Relaxed structures: Im-3m Na(110) on Fd-3m LaPt2(100)

12 cells of Na(110) on 5 of LaPt2(100), with [001] along [01-3]; the film is strained by +4.2% and −1.7% in the plane and +0.1% along its normal. The learned potential PET-MAD placed the film on the substrate, for up to three pairs of terminations. DFT then relaxed up to 6 Å on each side of the interface, with the rest of the substrate held and the rest of the film rigid, and the same atoms of each slab alone.

The interface (La30Na48Pt60), relaxed in r2SCAN+rVV10:
138
Lattice="5.516 11.032 0 -11.032 5.516 0 0 0 35.84" pbc="T T F"
La -0.008 0.01 7.067
La -5.524 5.526 7.067
La -0.008 5.526 7.067
La -5.524 11.042 7.067
La -0.008 11.042 7.067
Pt -4.081 2.755 8.016
Pt -1.438 2.763 8.013
Pt -9.597 8.27 8.016
Pt -6.954 8.279 8.013
Pt -4.081 8.27 8.016
Pt -1.438 8.279 8.013
Pt 1.435 8.27 8.016
Pt 4.078 8.279 8.013
Pt -4.081 13.786 8.016
Pt -1.438 13.795 8.013
La -8.279 5.52 8.964
La -2.763 5.52 8.964
La 2.753 5.52 8.964
La -2.763 11.036 8.964
La 2.753 11.036 8.964
Pt -0.006 1.363 9.883
Pt -5.516 4.152 9.886
Pt 0 4.152 9.886
Pt -5.522 6.879 9.883
Pt -0.006 6.879 9.883
Pt -5.516 9.668 9.886
Pt 0 9.668 9.886
Pt -5.522 12.395 9.883
Pt -0.006 12.395 9.883
Pt -5.516 15.184 9.886
La -2.757 2.763 10.902
La -8.273 8.279 10.902
La -2.757 8.279 10.902
La 2.759 8.279 10.902
La -2.757 13.795 10.902
Pt -9.647 5.517 11.859
Pt -6.891 5.516 11.867
Pt -4.131 5.517 11.859
Pt -1.375 5.516 11.867
Pt 1.385 5.517 11.859
Pt -6.891 11.032 11.867
Pt -4.131 11.033 11.859
Pt -1.375 11.032 11.867
Pt 1.385 11.033 11.859
Pt 4.141 11.032 11.867
La -5.52 13.782 12.845
La -0.008 2.756 12.854
La -5.506 8.283 12.854
La -0.008 8.286 12.855
La 0.011 13.779 12.856
Pt -8.27 4.137 13.777
Pt -2.75 4.136 13.803
Pt -8.276 6.905 13.768
Pt -2.756 6.903 13.803
Pt 2.756 6.9 13.775
Pt 2.749 9.65 13.777
Pt -8.269 9.653 13.77
Pt -2.744 9.658 13.84
Pt -2.759 12.423 13.759
Pt 2.738 12.414 13.832
La -5.459 5.513 14.807
La -0.036 5.522 14.813
La -5.426 11.035 14.83
La 5.439 11.021 14.803
La -0.018 11.036 14.861
Pt -9.644 8.288 15.686
Pt -6.899 8.286 15.687
Pt 1.401 8.305 15.689
Pt 4.115 8.284 15.7
Pt -1.405 13.729 15.679
Pt -4.121 13.77 15.691
Pt -4.138 2.839 15.771
Pt -1.397 2.8 15.769
Pt -4.117 8.226 15.776
Pt -1.374 8.215 15.776
La -8.318 5.493 16.734
La -8.233 11.066 16.782
La 2.75 11.352 17.043
La -2.742 5.546 17.14
La -2.735 10.65 17.13
Pt -5.703 4.196 17.542
Pt -5.5 12.361 17.511
Pt -5.53 15.204 17.505
Pt 0.078 1.341 17.567
Pt 0.075 4.179 17.576
Pt -5.612 6.843 17.569
Pt 0.142 6.846 17.575
Pt -5.571 9.665 17.601
Pt 0.107 9.686 17.588
Pt -0.067 12.395 17.587
Na -2.835 13.684 18.746
Na -8.305 8.269 18.818
Na 2.864 8.37 18.834
Na -1.088 2.719 19.811
Na -4.424 3.127 19.762
Na -1.003 8.181 19.84
Na -4.503 8.1 19.866
Na 0.854 5.448 20.105
Na -6.621 5.497 20.072
Na -5.849 11.261 20.113
Na -5.09 16.245 20.094
Na 0.324 11.102 20.157
Na -1.433 13.325 22.637
Na -7.021 9.027 22.712
Na -1.497 6.272 22.829
Na -3.277 9.776 22.763
Na 3.77 10.584 22.762
Na 2.364 6.909 22.861
Na -5.062 13.137 22.91
Na -3.278 2.693 23.011
Na 0.454 3.069 22.986
Na -8.743 5.484 23.049
Na -5.004 5.925 23.049
Na 0.293 9.87 23.208
Na -0.588 1.356 26.001
Na -6.104 4.114 26.001
Na -2.426 4.574 26.001
Na 1.251 5.034 26.001
Na -7.943 7.332 26.001
Na -4.265 7.792 26.001
Na -0.588 8.251 26.001
Na 3.09 8.711 26.001
Na -6.104 11.009 26.001
Na -2.427 11.469 26.001
Na 1.251 11.929 26.001
Na -4.265 14.687 26.001
Na -3.346 2.739 28.959
Na 0.332 3.199 28.959
Na -8.862 5.497 28.959
Na -5.184 5.957 28.959
Na -1.507 6.417 28.959
Na 2.17 6.876 28.959
Na -7.023 9.175 28.959
Na -3.346 9.634 28.959
Na 0.332 10.094 28.959
Na 4.009 10.554 28.959
Na -5.184 12.852 28.959
Na -1.507 13.312 28.959

The strained slab of Im-3m Na(110) alone (Na48), relaxed in r2SCAN+rVV10:
48
Lattice="5.516 11.032 0 -11.032 5.516 0 0 0 22.4" pbc="T T F"
Na -0.587 1.357 6.786
Na -6.108 4.124 6.794
Na -2.427 4.574 6.779
Na 1.252 5.032 6.786
Na -7.936 7.326 6.79
Na -4.264 7.792 6.788
Na -0.582 8.253 6.783
Na 3.09 8.711 6.793
Na -6.105 11.007 6.774
Na -2.423 11.473 6.786
Na 1.251 11.932 6.786
Na -4.261 14.69 6.792
Na -3.349 2.74 9.705
Na 0.327 3.195 9.708
Na -8.866 5.493 9.711
Na -5.198 5.958 9.713
Na -1.517 6.41 9.701
Na 2.152 6.874 9.71
Na -7.029 9.183 9.705
Na -3.342 9.626 9.707
Na 0.328 10.091 9.707
Na 4.001 10.553 9.707
Na -5.197 12.844 9.704
Na -1.514 13.307 9.707
Na -0.585 1.352 12.668
Na -6.101 4.11 12.668
Na -2.423 4.57 12.668
Na 1.254 5.029 12.668
Na -7.939 7.328 12.668
Na -4.262 7.787 12.668
Na -0.585 8.247 12.668
Na 3.093 8.707 12.668
Na -6.101 11.005 12.668
Na -2.423 11.465 12.668
Na 1.254 11.924 12.668
Na -4.262 14.682 12.668
Na -3.342 2.735 15.626
Na 0.335 3.195 15.626
Na -8.858 5.493 15.626
Na -5.181 5.953 15.626
Na -1.504 6.412 15.626
Na 2.174 6.872 15.626
Na -7.02 9.17 15.626
Na -3.342 9.63 15.626
Na 0.335 10.09 15.626
Na 4.012 10.549 15.626
Na -5.181 12.848 15.626
Na -1.504 13.307 15.626

The interface (La30Na48Pt60), relaxed in r2SCAN+rVV10:
138
Lattice="5.516 11.032 0 -11.032 5.516 0 0 0 34.56" pbc="T T F"
Pt -3.798 2.745 6.836
Pt -9.314 8.261 6.836
Pt -3.798 8.261 6.836
Pt 1.718 8.261 6.836
Pt -3.798 13.777 6.836
La -8.122 5.524 7.145
La -2.606 5.524 7.145
La -8.122 11.04 7.145
La -2.606 11.04 7.145
La 2.91 11.04 7.145
Pt -0.09 1.399 8.353
Pt -5.589 4.11 8.361
Pt -0.074 4.11 8.361
Pt -5.606 6.915 8.353
Pt -0.09 6.915 8.353
Pt -5.589 9.626 8.361
Pt -0.074 9.626 8.361
Pt -5.606 12.431 8.353
Pt -0.09 12.431 8.353
Pt -5.589 15.142 8.361
La -2.668 2.764 9.323
La -8.184 8.28 9.323
La -2.668 8.28 9.323
La 2.848 8.28 9.323
La -2.668 13.796 9.323
Pt -9.664 5.521 10.248
Pt -4.148 5.521 10.248
Pt 1.368 5.521 10.248
Pt -4.148 11.037 10.248
Pt 1.368 11.037 10.248
Pt -6.921 5.514 10.275
Pt -1.405 5.514 10.275
Pt -6.921 11.03 10.275
Pt -1.405 11.03 10.275
Pt 4.111 11.03 10.275
La -5.469 2.755 11.241
La 0.047 2.755 11.241
La -5.469 8.271 11.241
La 0.047 8.271 11.241
La -5.469 13.787 11.241
Pt -2.758 1.379 12.224
Pt -8.274 4.137 12.224
Pt -2.758 4.137 12.224
Pt -8.274 6.895 12.224
Pt -2.758 6.895 12.224
Pt 2.758 6.895 12.224
Pt -8.274 9.653 12.224
Pt -2.758 9.653 12.224
Pt 2.758 9.653 12.224
Pt -2.758 12.411 12.224
La -5.426 5.533 13.227
La -0.078 5.555 13.233
La -5.502 11.032 13.192
La 0.077 11.004 13.23
La 5.437 10.995 13.221
Pt -4.22 2.745 14.116
Pt -1.364 2.748 14.135
Pt 1.369 2.748 14.087
Pt -4.171 8.236 14.142
Pt 1.33 8.303 14.14
Pt -4.198 13.801 14.132
Pt -6.92 8.256 14.172
Pt -1.431 8.267 14.159
Pt 4.077 8.295 14.171
Pt -1.453 13.789 14.211
La -8.245 5.524 15.086
La -8.221 11.024 15.069
La -2.726 11.007 15.1
La -2.717 5.083 15.473
La 2.803 11.441 15.459
Pt 0.066 1.349 16.033
Pt 0.059 4.149 16.018
Pt -5.602 6.871 16.135
Pt -0.124 6.887 16.095
Pt -5.598 9.651 16.096
Pt -0.122 9.656 16.116
Pt -5.58 12.404 16.093
Pt -5.621 15.165 16.137
Pt -5.588 4.14 16.157
Pt -0.098 12.39 16.153
La -2.859 8.216 16.977
La 2.697 8.313 16.958
La -8.374 8.263 17.071
La -2.868 13.776 17.057
Pt 1.63 5.566 17.715
Pt -9.454 5.473 17.826
Pt -3.95 11.015 17.791
Pt -3.945 5.659 18.041
Pt 1.518 10.807 17.995
La -4.359 2.699 18.366
Na -0.409 2.763 18.598
Na -1.12 5.522 18.607
Na -6.675 11.116 18.589
Na -6.698 5.394 18.659
Na -1.255 11.031 18.715
Na 4.31 11.092 18.709
Na 0.114 8.196 18.945
Na -5.443 8.251 18.951
Na -5.322 13.893 19.124
Na 1.937 4.906 20.469
Na -8.937 6.476 20.538
Na 2.351 9.396 20.716
Na -4.025 10.939 20.773
Na -3.058 7.813 21.018
Na -2.797 4.73 21.09
Na -2.431 13.814 21.071
Na 2.32 12.474 21.832
Na -5.818 4.992 22.057
Na -0.689 10.688 22.076
Na -0.056 3.008 22.241
Na -6.61 8.538 22.171
Na -6.87 12.305 22.179
Na -5.541 15.732 22.172
Na 0.022 7.013 22.272
Na -0.872 1.155 25.009
Na -4.549 2.994 25.009
Na -8.226 4.833 25.009
Na -1.331 4.833 25.009
Na -5.008 6.671 25.009
Na 1.886 6.671 25.009
Na -8.686 8.51 25.009
Na -1.791 8.51 25.009
Na -5.468 10.349 25.009
Na 1.427 10.349 25.009
Na -2.251 12.187 25.009
Na -5.928 14.026 25.009
Na -2.714 2.075 27.967
Na -6.392 3.914 27.967
Na 0.503 3.914 27.967
Na -10.069 5.752 27.967
Na -3.174 5.752 27.967
Na -6.851 7.591 27.967
Na 0.044 7.591 27.967
Na -3.634 9.43 27.967
Na 3.261 9.43 27.967
Na -7.311 11.268 27.967
Na -0.416 11.268 27.967
Na -4.093 13.107 27.967

The interface (La30Na48Pt60), relaxed in r2SCAN+rVV10:
138
Lattice="5.516 11.032 0 -11.032 5.516 0 0 0 34.56" pbc="T T F"
Pt -4.067 2.758 6.683
Pt -1.446 2.756 6.681
Pt -9.583 8.274 6.683
Pt -6.962 8.272 6.681
Pt -4.067 8.274 6.683
Pt -1.446 8.272 6.681
Pt 1.449 8.274 6.683
Pt 4.07 8.272 6.681
Pt -4.067 13.79 6.683
Pt -1.446 13.788 6.681
La -8.265 5.522 6.973
La -2.749 5.522 6.973
La -8.265 11.038 6.973
La -2.749 11.038 6.973
La 2.767 11.038 6.973
Pt 0.001 1.368 8.502
Pt -5.513 4.144 8.508
Pt 0.002 4.144 8.508
Pt -5.515 6.884 8.502
Pt 0.001 6.884 8.502
Pt -5.513 9.66 8.508
Pt 0.002 9.66 8.508
Pt -5.515 12.4 8.502
Pt 0.001 12.4 8.502
Pt -5.513 15.176 8.508
La -2.758 2.76 9.332
La -8.274 8.276 9.332
La -2.758 8.276 9.332
La 2.758 8.276 9.332
La -2.758 13.792 9.332
Pt -9.639 5.517 10.388
Pt -6.898 5.514 10.394
Pt -4.123 5.517 10.388
Pt -1.382 5.514 10.394
Pt 1.393 5.517 10.388
Pt -6.898 11.03 10.394
Pt -4.123 11.033 10.388
Pt -1.382 11.03 10.394
Pt 1.393 11.033 10.388
Pt 4.134 11.03 10.394
La -5.516 2.758 11.349
La 0 2.758 11.349
La -5.516 8.274 11.349
La 0 8.274 11.349
La -5.516 13.79 11.349
Pt -8.263 6.888 12.296
Pt -2.74 6.902 12.324
Pt 2.756 6.886 12.324
Pt 2.753 9.639 12.335
Pt -8.283 9.672 12.313
Pt -2.721 9.665 12.316
Pt -2.777 12.402 12.305
Pt -2.8 15.172 12.284
Pt -2.736 4.146 12.369
Pt 2.762 12.404 12.373
La -5.364 5.541 13.314
La -5.505 11.045 13.291
La -0.12 5.554 13.364
La 0.142 10.989 13.368
La 5.321 10.994 13.369
Pt -9.586 8.272 14.235
Pt -6.859 8.3 14.232
Pt -4.104 8.294 14.227
Pt -1.396 13.805 14.157
Pt -4.179 2.773 14.297
Pt -1.321 2.757 14.331
Pt 1.364 8.243 14.263
Pt -1.391 8.267 14.288
Pt 4.123 8.262 14.29
Pt -4.152 13.787 14.293
La -8.278 5.51 15.018
La -2.732 11.032 15.146
La -8.251 11.025 15.172
La -2.777 4.915 15.769
La 2.691 11.7 15.836
Pt -5.429 6.833 16.13
Pt -5.757 4.182 16.19
Pt 0.24 4.156 16.246
Pt -5.452 9.707 16.213
Pt -0.224 12.404 16.173
Pt 0.241 1.357 16.259
Pt -0.039 6.846 16.26
Pt -0.004 9.68 16.251
Pt -5.507 12.42 16.329
Pt -5.543 15.24 16.264
La -2.832 8.139 16.934
La 2.717 8.438 16.868
La -2.793 13.858 17.004
La -7.897 8.164 17.066
La -0.702 2.762 18.397
Na -4.501 2.88 18.553
Na -6.721 10.92 18.72
Na 1.114 5.572 18.755
Na -5.882 5.725 18.815
Na -3.886 10.877 18.833
Na -0.575 11.191 18.763
Na -9.812 5.527 18.859
Na -0.005 8.293 19.076
Na -5.715 13.834 19.152
Na -2.455 5.787 19.642
Na 2.813 10.931 19.648
Na -2.145 13.921 20.655
Na -5.611 8.533 21.434
Na -9.311 8.556 21.409
Na -2.119 9.137 21.815
Na -7.721 11.812 21.906
Na -1.847 2.37 22.064
Na -7.916 5.652 22.111
Na -5.786 15.581 22.15
Na -4.339 5.101 22.202
Na -0.329 5.846 22.192
Na 1.59 9.174 22.172
Na -4.268 12.062 22.188
Na 0.275 12.38 22.174
Na -4.827 3.478 25.056
Na -1.149 3.937 25.056
Na -10.343 6.236 25.056
Na -6.665 6.695 25.056
Na -2.988 7.155 25.056
Na 0.689 7.615 25.056
Na -8.504 9.913 25.056
Na -4.827 10.373 25.056
Na -1.149 10.832 25.056
Na 2.528 11.292 25.056
Na -6.665 13.59 25.056
Na -2.988 14.05 25.056
Na -2.068 2.103 28.014
Na -7.584 4.861 28.014
Na -3.907 5.321 28.014
Na -0.23 5.78 28.014
Na -9.423 8.079 28.014
Na -5.746 8.538 28.014
Na -2.068 8.998 28.014
Na 1.609 9.457 28.014
Na -7.584 11.756 28.014
Na -3.907 12.215 28.014
Na -0.23 12.675 28.014
Na -5.746 15.433 28.014
